Relaxed point defects in MgHfAl18Zn10O40 (C2/m)

Each is one defect in a periodic cell, named by the atoms that it adds and removes. Nearby atoms may have rearranged, and its site needn't be the most stable one. Unless it was free, the lattice is the bulk crystal's, which may come from another functional.

One O vacancy (Al54Hf3Mg3O119Zn30), relaxed in r2SCAN:
209
Lattice="5.0117 -8.6105 0.0112 5.0117 8.6105 0.0112 -3.2884 0 23.5264" pbc="T T T"
Mg 5.008 -2.865 0.017
Mg 0.006 0 0.006
Mg 5.008 2.865 0.017
Zn 1.669 -2.874 0.605
Zn 6.686 0 0.617
Zn 1.669 2.874 0.605
O 3.329 -5.74 1.407
O 5.768 -4.193 1.393
O 3.461 -2.864 1.388
O 5.768 -1.535 1.401
O 0.768 -1.329 1.391
O 3.329 0 1.438
O 8.484 0 1.391
O 0.768 1.329 1.391
O 5.768 1.535 1.401
O 3.461 2.864 1.388
O 5.768 4.193 1.393
O 3.329 5.74 1.407
Al 4.171 -7.181 2.352
Al 4.165 -4.297 2.352
Al 6.661 -2.867 2.357
Al 4.169 -1.443 2.369
Al 1.648 0 2.364
Al 4.169 1.443 2.369
Al 6.661 2.867 2.357
Al 4.165 4.297 2.352
Al 4.171 7.181 2.352
O 4.992 -2.864 3.394
O -0.009 0 3.383
O 4.992 2.864 3.394
O 4.777 -5.736 3.535
O 2.587 -4.485 3.522
O 7.607 -1.609 3.533
O 7.607 1.609 3.533
O 2.587 4.485 3.522
O 4.777 5.736 3.535
O 2.591 -1.26 3.568
O 4.779 0 3.58
O 2.591 1.26 3.568
Zn 1.634 -2.881 3.97
Zn 6.665 0 3.985
Zn 1.634 2.881 3.97
Al 3.311 -5.741 4.669
Al 3.313 0 4.705
Al 3.311 5.741 4.669
Zn 4.987 -2.867 5.27
Zn -0.025 0 5.257
Zn 4.987 2.867 5.27
O 4.061 -7.016 5.987
O 4.035 -4.448 5.986
O 6.834 -2.855 5.995
O 6.834 2.855 5.995
O 4.035 4.448 5.986
O 4.061 7.016 5.987
O 1.623 -2.896 6.075
O 4.038 -1.265 6.084
O 1.841 0 6.075
O 6.681 0 6.087
O 4.038 1.265 6.084
O 1.623 2.896 6.075
Al 4.962 -5.717 6.995
Al 2.455 -4.326 7.005
Al 2.428 -1.507 6.991
Al 7.508 -1.431 7.02
Al 5.059 0 6.986
Al 7.508 1.431 7.02
Al 2.428 1.507 6.991
Al 2.455 4.326 7.005
Al 4.962 5.717 6.995
O 3.306 -5.739 8.024
O 3.306 5.739 8.024
O 5.882 -4.46 8.168
O 3.079 -2.891 8.189
O 0.867 -1.628 8.15
O 5.923 -1.264 8.162
O 8.122 0 8.209
O 5.923 1.264 8.162
O 0.867 1.628 8.15
O 3.079 2.891 8.189
O 5.882 4.46 8.168
Zn 4.964 -2.846 8.681
Zn -0.02 0 8.676
Zn 4.964 2.846 8.681
Al 1.573 -2.883 9.333
Zn 3.279 0 9.341
Al 1.573 2.883 9.333
Al 6.599 0 9.355
Zn 3.363 -5.733 9.909
Zn 3.363 5.733 9.909
O 2.344 -4.193 10.591
O 2.33 -1.535 10.551
O 7.376 -1.328 10.606
O 7.376 1.328 10.606
O 2.33 1.535 10.551
O 2.344 4.193 10.591
O 5.187 -5.733 10.689
O 5.14 -2.868 10.733
O 0.106 0 10.728
O 5.216 0 10.678
O 5.14 2.868 10.733
O 5.187 5.733 10.689
Hf 3.37 -2.811 11.734
Al 0.87 -1.43 11.75
Al 0.87 1.43 11.75
Hf 3.37 2.811 11.734
Al 0.866 -4.309 11.775
Al 5.873 -1.417 11.762
Hf -1.642 0 11.788
Al 5.873 1.417 11.762
Al 0.866 4.309 11.775
O 1.62 -2.867 12.79
O 1.547 0 12.847
O 6.625 0 12.821
O 1.62 2.867 12.79
O 4.386 -4.179 12.935
O 6.557 -2.864 12.859
O -0.604 -1.333 12.942
O -0.604 1.333 12.942
O 6.557 2.864 12.859
O 4.386 4.179 12.935
O 4.403 -1.537 12.955
O 4.403 1.537 12.955
Zn 3.376 -5.721 13.64
Zn 3.372 0 13.647
Zn 3.376 5.721 13.64
Al 5.147 -2.868 14.219
Al 0.151 0 14.218
Al 5.147 2.868 14.219
Zn 1.762 -2.871 14.865
Zn 6.772 0 14.896
Zn 1.762 2.871 14.865
O 3.641 -2.869 15.348
O -1.366 0 15.334
O 3.641 2.869 15.348
O 0.84 -4.477 15.371
O 5.853 -1.608 15.389
O 0.847 -1.264 15.379
O 0.847 1.264 15.379
O 5.853 1.608 15.389
O 0.84 4.477 15.371
O 3.43 -5.74 15.521
O 3.43 0 15.526
O 3.43 5.74 15.521
Al 4.264 -4.304 16.546
Al -0.746 -1.434 16.536
Al 4.265 -1.437 16.549
Al -0.746 1.434 16.536
Al 4.265 1.437 16.549
Al 4.264 4.304 16.546
Al 1.759 -5.74 16.555
Al 1.761 0 16.562
Al 1.759 5.74 16.555
O 5.095 -2.872 17.461
O 0.083 0 17.451
O 5.095 2.872 17.461
O 2.686 -7.024 17.56
O 2.685 -4.457 17.561
O -0.1 -2.871 17.555
O 2.687 -1.284 17.565
O 4.913 0 17.568
O 2.687 1.284 17.565
O -0.1 2.871 17.555
O 2.685 4.457 17.561
O 2.686 7.024 17.56
Zn 1.746 -2.871 18.298
Zn 6.759 0 18.309
Zn 1.746 2.871 18.298
Al 3.421 -5.74 18.88
Al 3.424 0 18.882
Al 3.421 5.74 18.88
Zn 0.081 0 19.545
Zn 5.092 -2.87 19.554
Zn 5.092 2.87 19.554
O 1.953 -5.74 20.021
O 4.143 -4.479 20.033
O -0.868 -1.61 20.022
O 4.145 -1.261 20.035
O 1.954 0 20.022
O 4.145 1.261 20.035
O -0.868 1.61 20.022
O 4.143 4.479 20.033
O 1.953 5.74 20.021
O 1.737 -2.869 20.179
O 6.752 0 20.191
O 1.737 2.869 20.179
Al 2.567 -7.183 21.202
Al 2.565 -4.296 21.202
Al 0.074 -2.869 21.196
Al 2.565 -1.442 21.203
Al 5.088 0 21.209
Al 2.565 1.442 21.203
Al 0.074 2.869 21.196
Al 2.565 4.296 21.202
Al 2.567 7.183 21.202
O 3.405 -5.74 22.151
O 0.962 -4.194 22.174
O 3.265 -2.869 22.188
O 0.961 -1.542 22.176
O 5.978 -1.326 22.186
O -1.742 0 22.178
O 3.406 0 22.151
O 5.978 1.326 22.186
O 0.961 1.542 22.176
O 3.265 2.869 22.188
O 0.962 4.194 22.174
O 3.405 5.74 22.151
Zn 5.063 -2.87 22.938
Zn 0.052 0 22.942
Zn 5.063 2.87 22.938
